Relaxed structures: Fddd RuAl2(101) on P3221 SiO2(10-10)

2 cells of RuAl2(101) on 3 of SiO2(10-10), with [10-1] along [1-210]; the film is strained by +1.4% and −2.1% in the plane and +0.5% along its normal. The learned potential PET-MAD placed the film on the substrate, for up to three pairs of terminations. DFT then relaxed up to 6 Å on each side of the interface, with the rest of the substrate held and the rest of the film rigid, and the same atoms of each slab alone.

The interface (88 Al, 90 O, 44 Ru and 45 Si atoms), relaxed in r2SCAN+rVV10:
267
Lattice="4.874 0 0 0 16.1483 0 0 0 57.6" pbc="T T F"
O 4.473 4.505 7.041
O 4.473 9.888 7.041
O 4.473 15.271 7.041
Si 4.843 3.753 8.292
Si 4.843 9.136 8.292
Si 4.843 14.519 8.292
O 4.135 2.419 8.834
O 4.135 7.802 8.834
O 4.135 13.184 8.834
O 1.075 4.196 9.388
O 1.075 9.578 9.388
O 1.075 14.961 9.388
O 2.128 1.178 9.978
O 2.128 6.56 9.978
O 2.128 11.943 9.978
Si 3.595 1.794 10.224
Si 3.595 7.177 10.224
Si 3.595 12.559 10.224
Si 1.16 5.38 10.5
Si 1.16 10.763 10.5
Si 1.16 16.146 10.5
O 4.555 0.599 10.73
O 4.555 5.982 10.73
O 4.555 11.364 10.73
O 3.562 2.972 11.326
O 3.562 8.355 11.326
O 3.562 13.738 11.326
O 1.696 4.76 11.883
O 1.696 10.143 11.883
O 1.696 15.526 11.883
Si 2.619 3.579 12.486
Si 2.619 8.961 12.486
Si 2.619 14.344 12.486
O 1.676 2.396 13.051
O 1.676 7.778 13.051
O 1.676 13.161 13.051
O 3.544 4.193 13.651
O 3.544 9.575 13.651
O 3.544 14.958 13.651
O 4.529 1.19 14.22
O 4.529 6.573 14.22
O 4.529 11.956 14.22
Si 1.132 1.794 14.446
Si 1.132 7.177 14.446
Si 1.132 12.56 14.446
Si 3.569 0 14.746
Si 3.569 5.383 14.746
Si 3.569 10.765 14.746
O 2.092 0.604 14.972
O 2.092 5.987 14.972
O 2.092 11.37 14.972
O 1.107 2.984 15.54
O 1.107 8.367 15.54
O 1.107 13.75 15.54
O 4.112 4.779 16.138
O 4.112 10.161 16.138
O 4.112 15.544 16.138
Si 0.173 3.588 16.706
Si 0.173 8.971 16.706
Si 0.173 14.354 16.706
O 4.112 2.398 17.274
O 4.112 7.781 17.274
O 4.112 13.164 17.274
O 1.107 4.193 17.872
O 1.107 9.575 17.872
O 1.107 14.958 17.872
O 2.092 1.19 18.441
O 2.092 6.573 18.441
O 2.092 11.956 18.441
Si 3.569 1.794 18.667
Si 3.569 7.177 18.667
Si 3.569 12.56 18.667
Si 1.132 0 18.967
Si 1.132 5.383 18.967
Si 1.132 10.765 18.967
O 4.529 0.604 19.192
O 4.529 5.987 19.192
O 4.529 11.37 19.192
O 3.544 2.984 19.761
O 3.544 8.367 19.761
O 3.544 13.75 19.761
O 1.675 4.779 20.359
O 1.675 10.161 20.359
O 1.675 15.544 20.359
Si 2.61 3.588 20.927
Si 2.61 8.971 20.927
Si 2.61 14.354 20.927
O 1.675 2.398 21.495
O 1.675 7.781 21.495
O 1.675 13.164 21.495
O 3.544 4.193 22.093
O 3.544 9.575 22.093
O 3.544 14.958 22.093
O 4.529 1.19 22.662
O 4.529 6.573 22.662
O 4.529 11.956 22.662
Si 1.132 1.794 22.888
Si 1.132 7.177 22.888
Si 1.132 12.56 22.888
Si 3.565 0.01 23.173
Si 3.572 5.379 23.19
Si 3.573 10.768 23.184
O 2.083 0.591 23.382
O 2.095 5.984 23.399
O 2.092 11.367 23.407
O 1.113 2.978 23.993
O 1.101 8.342 24.03
O 1.047 13.735 23.99
O 4.112 4.765 24.585
O 4.138 10.172 24.571
O 4.125 15.584 24.576
Si 0.124 3.53 25.148
Si 4.867 14.247 25.091
Si 0.137 8.954 25.175
O 3.749 13.12 25.412
O 4.02 2.282 25.532
O 3.988 7.79 25.649
O 2.054 0.659 26.311
O 0.948 3.992 26.441
O 1.997 6.345 26.545
O 0.934 9.489 26.49
O 0.778 14.596 26.454
O 1.685 11.964 26.577
Si 3.338 1.535 26.769
Si 3.164 12.569 26.815
Si 3.395 7.032 26.92
O 4.091 11.299 27.293
Si 1.113 15.921 27.317
Si 0.798 10.862 27.407
O 4.47 0.542 27.549
Si 1.209 5.226 27.515
O 4.466 5.938 27.523
O 2.848 2.49 27.935
O 3.257 13.709 27.964
O 3.187 8.038 28.231
Al 1.789 2.631 29.376
Al 4.168 5.519 29.421
Al 4.3 13.658 29.479
Al 4.357 0.633 29.588
Al 1.958 7.447 29.615
Al 4.312 8.579 29.621
Al 1.889 10.469 29.689
Ru 4.322 11.032 29.685
Al 1.827 15.577 29.673
Ru 1.768 5.066 29.797
Ru 1.841 13.005 29.801
Ru 4.244 3.049 29.877
Al 3.128 1.683 31.613
Al 0.689 6.329 31.646
Ru 0.824 9.037 31.625
Ru 3.241 15.077 31.597
Ru 0.757 0.894 31.718
Ru 3.198 7.069 31.737
Al 3.252 9.694 31.715
Al 0.799 11.682 31.737
Al 3.248 12.464 31.719
Al 0.762 14.375 31.671
Al 0.825 3.593 31.757
Al 3.264 4.409 31.764
Al 4.608 15.699 33.748
Al 2.167 0.37 33.753
Al 4.548 2.288 33.763
Ru 2.123 2.967 33.811
Ru 4.555 5.007 33.834
Al 2.109 5.683 33.771
Al 4.588 7.609 33.779
Al 2.158 8.417 33.771
Al 4.605 10.381 33.795
Ru 2.169 11.053 33.776
Ru 4.598 13.07 33.768
Al 2.156 13.762 33.779
Ru 3.507 0.956 35.857
Al 1.071 1.611 35.858
Al 3.507 3.591 35.859
Al 1.07 4.384 35.859
Al 3.506 6.363 35.859
Ru 1.07 7.019 35.861
Ru 3.507 9.03 35.857
Al 1.071 9.686 35.858
Al 3.507 11.665 35.859
Al 1.07 12.458 35.859
Al 3.506 14.437 35.859
Ru 1.07 15.093 35.861
Al 4.857 0.347 37.941
Al 2.419 2.326 37.941
Ru 4.857 2.982 37.943
Ru 2.42 4.993 37.939
Al 4.858 5.649 37.94
Al 2.42 7.628 37.94
Al 4.857 8.421 37.941
Al 2.419 10.4 37.941
Ru 4.857 11.056 37.943
Ru 2.42 13.067 37.939
Al 4.858 13.723 37.94
Al 2.42 15.702 37.94
Ru 1.333 0.956 40.02
Al 3.771 1.611 40.021
Al 1.333 3.591 40.022
Al 3.77 4.384 40.022
Al 1.332 6.363 40.023
Ru 3.77 7.019 40.024
Ru 1.333 9.03 40.02
Al 3.771 9.686 40.021
Al 1.333 11.665 40.022
Al 3.77 12.458 40.022
Al 1.332 14.437 40.023
Ru 3.77 15.093 40.024
Al 2.684 0.347 42.104
Al 0.245 2.326 42.104
Ru 2.684 2.982 42.106
Ru 0.247 4.993 42.102
Al 2.685 5.649 42.103
Al 0.246 7.628 42.104
Al 2.684 8.421 42.104
Al 0.245 10.4 42.104
Ru 2.684 11.056 42.106
Ru 0.247 13.067 42.102
Al 2.685 13.723 42.103
Al 0.246 15.702 42.104
Ru 4.034 0.956 44.184
Al 1.598 1.611 44.185
Al 4.033 3.591 44.185
Al 1.597 4.384 44.185
Al 4.032 6.363 44.186
Ru 1.597 7.019 44.187
Ru 4.034 9.03 44.184
Al 1.598 9.686 44.185
Al 4.033 11.665 44.185
Al 1.597 12.458 44.185
Al 4.032 14.437 44.186
Ru 1.597 15.093 44.187
Ru 0.517 2.983 46.23
Ru 2.954 4.988 46.228
Ru 0.517 11.057 46.23
Ru 2.954 13.062 46.228
Al 0.478 0.349 46.277
Al 2.959 2.3 46.276
Al 0.523 5.673 46.277
Al 2.914 7.626 46.279
Al 0.478 8.423 46.277
Al 2.959 10.374 46.276
Al 0.523 13.747 46.277
Al 2.914 15.7 46.279
Ru 1.877 0.933 48.295
Al 1.819 3.556 48.327
Al 4.255 4.414 48.328
Ru 4.313 7.035 48.3
Ru 1.877 9.007 48.295
Al 1.819 11.63 48.327
Al 4.255 12.488 48.328
Ru 4.313 15.109 48.3
Al 4.347 1.662 48.391
Al 1.909 6.31 48.392
Al 4.347 9.736 48.391
Al 1.909 14.384 48.392
Ru 3.255 3.017 50.25
Ru 0.822 4.948 50.247
Ru 3.255 11.091 50.25
Ru 0.822 13.022 50.247
Al 3.192 0.531 50.47
Al 0.755 7.438 50.475
Al 3.192 8.605 50.47
Al 0.755 15.512 50.475
Al 0.834 2.351 50.592
Al 3.277 5.624 50.59
Al 0.834 10.425 50.592
Al 3.277 13.698 50.59

The strained slab of Fddd RuAl2(101) alone (88 Al and 44 Ru atoms), relaxed in r2SCAN+rVV10:
132
Lattice="4.874 0 0 0 16.1483 0 0 0 34.56" pbc="T T F"
Al 1.775 2.388 6.712
Al 4.212 5.614 6.713
Al 1.775 10.462 6.712
Al 4.212 13.689 6.713
Al 4.305 0.563 6.841
Al 1.868 7.438 6.841
Al 4.305 8.638 6.841
Al 1.868 15.512 6.841
Ru 4.226 3.056 7.049
Ru 1.788 4.946 7.049
Ru 4.226 11.13 7.049
Ru 1.788 13.02 7.049
Al 3.162 1.683 8.91
Al 0.725 6.32 8.91
Al 3.162 9.757 8.91
Al 0.725 14.394 8.91
Ru 0.76 0.942 8.972
Al 0.816 3.569 8.987
Al 3.253 4.433 8.988
Ru 3.197 7.06 8.972
Ru 0.76 9.017 8.972
Al 0.816 11.643 8.988
Al 3.253 12.508 8.988
Ru 3.197 15.134 8.972
Al 2.169 0.376 11.023
Al 4.572 2.3 11.03
Al 2.135 5.702 11.03
Al 4.606 7.627 11.024
Al 2.169 8.45 11.023
Al 4.572 10.374 11.03
Al 2.135 13.777 11.03
Al 4.606 15.701 11.024
Ru 2.144 2.993 11.057
Ru 4.581 5.01 11.057
Ru 2.144 11.067 11.057
Ru 4.581 13.084 11.057
Ru 3.51 0.97 13.115
Al 1.074 1.626 13.116
Al 3.509 3.605 13.116
Al 1.073 4.399 13.117
Al 3.509 6.378 13.117
Ru 1.073 7.033 13.119
Ru 3.51 9.044 13.115
Al 1.074 9.7 13.116
Al 3.509 11.679 13.116
Al 1.073 12.473 13.117
Al 3.509 14.452 13.117
Ru 1.073 15.107 13.119
Al 4.86 0.361 15.198
Al 2.422 2.341 15.199
Ru 4.86 2.996 15.2
Ru 2.423 5.007 15.197
Al 4.861 5.663 15.198
Al 2.422 7.642 15.198
Al 4.86 8.436 15.198
Al 2.422 10.415 15.199
Ru 4.86 11.07 15.2
Ru 2.423 13.081 15.197
Al 4.861 13.737 15.198
Al 2.422 15.716 15.198
Ru 1.336 0.97 17.278
Al 3.774 1.626 17.279
Al 1.336 3.605 17.28
Al 3.773 4.399 17.28
Al 1.335 6.378 17.281
Ru 3.773 7.033 17.282
Ru 1.336 9.044 17.278
Al 3.774 9.7 17.279
Al 1.336 11.679 17.28
Al 3.773 12.473 17.28
Al 1.335 14.452 17.281
Ru 3.773 15.107 17.282
Al 2.686 0.361 19.362
Al 0.248 2.341 19.362
Ru 2.686 2.996 19.364
Ru 0.249 5.007 19.36
Al 2.687 5.663 19.361
Al 0.249 7.642 19.361
Al 2.686 8.436 19.362
Al 0.248 10.415 19.362
Ru 2.686 11.07 19.364
Ru 0.249 13.081 19.36
Al 2.687 13.737 19.361
Al 0.249 15.716 19.361
Ru 4.036 0.97 21.441
Al 1.6 1.626 21.442
Al 4.036 3.605 21.443
Al 1.599 4.399 21.443
Al 4.035 6.378 21.444
Ru 1.6 7.033 21.445
Ru 4.036 9.044 21.441
Al 1.6 9.7 21.442
Al 4.036 11.679 21.443
Al 1.599 12.473 21.443
Al 4.035 14.452 21.444
Ru 1.6 15.107 21.445
Al 0.48 0.363 23.535
Al 2.962 2.315 23.534
Ru 0.519 2.997 23.488
Ru 2.957 5.002 23.486
Al 0.526 5.687 23.534
Al 2.917 7.641 23.537
Al 0.48 8.437 23.535
Al 2.962 10.389 23.534
Ru 0.519 11.071 23.488
Ru 2.957 13.076 23.486
Al 0.526 13.761 23.534
Al 2.917 15.715 23.537
Ru 1.879 0.947 25.553
Al 4.35 1.676 25.649
Al 1.821 3.57 25.585
Al 4.258 4.428 25.585
Al 1.912 6.324 25.65
Ru 4.316 7.049 25.558
Ru 1.879 9.021 25.553
Al 4.35 9.75 25.649
Al 1.821 11.644 25.585
Al 4.258 12.502 25.585
Al 1.912 14.398 25.65
Ru 4.316 15.123 25.558
Ru 3.257 3.032 27.508
Ru 0.825 4.962 27.505
Ru 3.257 11.106 27.508
Ru 0.825 13.036 27.505
Al 3.194 0.545 27.728
Al 0.757 7.453 27.733
Al 3.194 8.62 27.728
Al 0.757 15.527 27.733
Al 0.837 2.365 27.85
Al 3.28 5.639 27.848
Al 0.837 10.439 27.85
Al 3.28 13.713 27.848

The interface (88 Al, 90 O, 44 Ru and 45 Si atoms), relaxed in r2SCAN+rVV10:
267
Lattice="4.874 0 0 0 16.1483 0 0 0 57.6" pbc="T T F"
O 0.984 3.946 7.298
O 0.984 9.328 7.298
O 0.984 14.711 7.298
O 2.753 0.761 7.536
O 2.753 6.143 7.536
O 2.753 11.526 7.536
Si 1.468 5.165 8.087
Si 1.468 10.547 8.087
Si 1.468 15.93 8.087
Si 3.839 1.584 8.305
Si 3.839 6.967 8.305
Si 3.839 12.35 8.305
O 0.406 1.032 8.393
O 0.406 6.415 8.393
O 0.406 11.797 8.393
O 3.558 2.802 9.249
O 3.558 8.185 9.249
O 3.558 13.568 9.249
O 1.97 4.863 9.651
O 1.97 10.246 9.651
O 1.97 15.629 9.651
Si 2.636 3.586 10.346
Si 2.636 8.969 10.346
Si 2.636 14.352 10.346
O 1.626 2.469 10.921
O 1.626 7.852 10.921
O 1.626 13.235 10.921
O 3.572 4.16 11.533
O 3.572 9.543 11.533
O 3.572 14.926 11.533
O 4.532 1.18 12.056
O 4.532 6.563 12.056
O 4.532 11.946 12.056
Si 1.129 1.802 12.301
Si 1.129 7.185 12.301
Si 1.129 12.568 12.301
Si 3.569 0 12.602
Si 3.569 5.383 12.602
Si 3.569 10.765 12.602
O 2.092 0.604 12.828
O 2.092 5.987 12.828
O 2.092 11.37 12.828
O 1.107 2.984 13.396
O 1.107 8.367 13.396
O 1.107 13.75 13.396
O 4.112 4.779 13.994
O 4.112 10.161 13.994
O 4.112 15.544 13.994
Si 0.173 3.588 14.562
Si 0.173 8.971 14.562
Si 0.173 14.354 14.562
O 4.112 2.398 15.13
O 4.112 7.781 15.13
O 4.112 13.164 15.13
O 1.107 4.193 15.728
O 1.107 9.575 15.728
O 1.107 14.958 15.728
O 2.092 1.19 16.297
O 2.092 6.573 16.297
O 2.092 11.956 16.297
Si 3.569 1.794 16.523
Si 3.569 7.177 16.523
Si 3.569 12.56 16.523
Si 1.132 0 16.823
Si 1.132 5.383 16.823
Si 1.132 10.765 16.823
O 4.529 0.604 17.049
O 4.529 5.987 17.049
O 4.529 11.37 17.049
O 3.544 2.984 17.617
O 3.544 8.367 17.617
O 3.544 13.75 17.617
O 1.675 4.779 18.215
O 1.675 10.161 18.215
O 1.675 15.544 18.215
Si 2.61 3.588 18.783
Si 2.61 8.971 18.783
Si 2.61 14.354 18.783
O 1.675 2.398 19.352
O 1.675 7.781 19.352
O 1.675 13.164 19.352
O 3.544 4.193 19.949
O 3.544 9.575 19.949
O 3.544 14.958 19.949
O 4.529 1.19 20.518
O 4.529 6.573 20.518
O 4.529 11.956 20.518
Si 1.132 1.794 20.744
Si 1.132 7.177 20.744
Si 1.132 12.56 20.744
Si 3.569 0 21.044
Si 3.569 5.383 21.044
Si 3.569 10.765 21.044
O 2.092 0.604 21.27
O 2.092 5.987 21.27
O 2.092 11.37 21.27
O 1.107 2.984 21.838
O 1.107 8.367 21.838
O 1.107 13.75 21.838
O 4.107 4.788 22.436
O 4.15 10.199 22.438
O 4.085 15.511 22.429
Si 0.165 3.591 22.981
Si 0.212 9.012 23.018
Si 0.24 14.419 23.032
O 4.093 2.411 23.55
O 4.135 7.819 23.539
O 4.287 13.311 23.877
O 1.264 15.202 24
O 1.151 4.167 24.102
O 1.112 9.613 24.221
O 2.066 6.579 24.506
O 2.101 1.391 24.929
Si 3.541 7.138 24.862
O 2.365 11.826 24.888
Si 3.63 1.886 24.999
Si 1.132 5.417 25.118
Si 1.178 0.098 25.226
Si 3.747 12.592 25.223
O 4.475 5.889 25.323
Si 1.311 10.71 25.401
O 4.538 0.627 25.452
O 4.804 11.48 25.737
O 3.468 8.223 26.042
O 3.808 3.11 26.061
O 3.52 13.665 26.419
O 1.754 4.83 26.484
O 1.639 15.483 26.549
O 1.821 10.008 26.785
Si 2.969 3.986 27.143
O 1.165 7.444 27.168
Si 2.406 8.497 27.256
Si 2.638 14.574 27.467
O 2.101 2.836 28.014
O 1.391 13.438 28.104
Al 0.728 7.18 28.863
Al 3.235 1.906 29.175
Al 3.531 5.335 29.169
Al 0.712 14.904 29.224
Al 0.996 3.792 29.298
Al 3.318 10.322 29.303
Al 0.896 12.114 29.279
Ru 3.223 7.811 29.522
Ru 3.229 15.578 29.542
Ru 0.758 1.315 29.642
Ru 0.873 9.689 29.554
Al 3.327 13.107 29.644
Al 2.122 6.276 31.236
Al 4.561 2.851 31.365
Ru 4.619 5.589 31.43
Al 4.771 8.211 31.42
Al 4.715 0.091 31.547
Al 2.268 0.982 31.541
Ru 2.175 3.577 31.471
Al 2.301 9.089 31.527
Al 4.657 10.985 31.465
Ru 2.23 11.703 31.48
Al 2.158 14.421 31.493
Ru 4.673 13.641 31.572
Al 1.121 2.294 33.536
Al 3.625 4.19 33.513
Al 1.195 5.048 33.486
Al 3.563 6.939 33.467
Ru 1.147 7.64 33.547
Ru 3.577 1.578 33.589
Ru 3.597 9.653 33.578
Al 1.154 10.318 33.566
Al 3.62 12.274 33.558
Al 1.187 13.063 33.575
Al 3.576 15.023 33.574
Ru 1.148 15.702 33.609
Al 2.52 0.171 35.631
Al 0.083 0.964 35.631
Al 2.519 2.944 35.632
Ru 0.083 3.599 35.633
Ru 2.52 5.61 35.629
Al 0.084 6.266 35.631
Al 2.52 8.245 35.631
Al 0.083 9.039 35.631
Al 2.519 11.018 35.632
Ru 0.083 11.673 35.633
Ru 2.52 13.684 35.629
Al 0.084 14.34 35.631
Ru 1.433 1.573 37.711
Al 3.872 2.229 37.712
Al 1.433 4.208 37.713
Al 3.87 5.002 37.713
Al 1.432 6.981 37.714
Ru 3.871 7.636 37.715
Ru 1.433 9.647 37.711
Al 3.872 10.303 37.712
Al 1.433 12.282 37.713
Al 3.87 13.076 37.713
Al 1.432 15.055 37.714
Ru 3.871 15.71 37.715
Al 0.346 0.171 39.794
Al 2.784 0.964 39.795
Al 0.345 2.944 39.795
Ru 2.784 3.599 39.797
Ru 0.347 5.61 39.793
Al 2.785 6.266 39.794
Al 0.346 8.245 39.794
Al 2.784 9.039 39.795
Al 0.345 11.018 39.795
Ru 2.784 11.673 39.797
Ru 0.347 13.684 39.793
Al 2.785 14.34 39.794
Ru 4.134 1.573 41.874
Al 1.698 2.229 41.875
Al 4.133 4.208 41.876
Al 1.697 5.002 41.876
Al 4.133 6.981 41.877
Ru 1.697 7.636 41.878
Ru 4.134 9.647 41.874
Al 1.698 10.303 41.875
Al 4.133 12.282 41.876
Al 1.697 13.076 41.876
Al 4.133 15.055 41.877
Ru 1.697 15.71 41.878
Al 3.047 0.171 43.958
Al 0.61 0.964 43.958
Al 3.046 2.944 43.958
Ru 0.61 3.599 43.96
Ru 3.047 5.61 43.956
Al 0.611 6.266 43.957
Al 3.047 8.245 43.958
Al 0.61 9.039 43.958
Al 3.046 11.018 43.958
Ru 0.61 11.673 43.96
Ru 3.047 13.684 43.956
Al 0.611 14.34 43.957
Ru 1.967 1.568 46.001
Al 4.41 2.253 46.049
Al 4.365 5.003 46.049
Al 1.972 6.955 46.048
Ru 4.404 7.637 46.002
Ru 1.967 9.642 46.001
Al 4.41 10.327 46.049
Al 4.365 13.077 46.049
Al 1.972 15.029 46.048
Ru 4.404 15.711 46.002
Al 1.927 4.207 46.052
Al 1.927 12.281 46.052
Al 0.832 0.136 48.099
Al 3.269 0.994 48.1
Ru 3.326 3.615 48.072
Ru 0.89 5.587 48.067
Al 0.832 8.21 48.099
Al 3.269 9.069 48.1
Ru 3.326 11.689 48.072
Ru 0.89 13.661 48.067
Al 0.922 2.89 48.165
Al 3.36 6.316 48.163
Al 0.922 10.964 48.165
Al 3.36 14.39 48.163
Ru 4.709 1.528 50.019
Ru 2.268 7.672 50.022
Ru 4.709 9.602 50.019
Ru 2.268 15.746 50.022
Al 4.642 4.019 50.247
Al 2.205 5.186 50.243
Al 4.642 12.093 50.247
Al 2.205 13.26 50.243
Al 2.29 2.204 50.363
Al 4.722 7.005 50.364
Al 2.29 10.279 50.363
Al 4.722 15.079 50.364
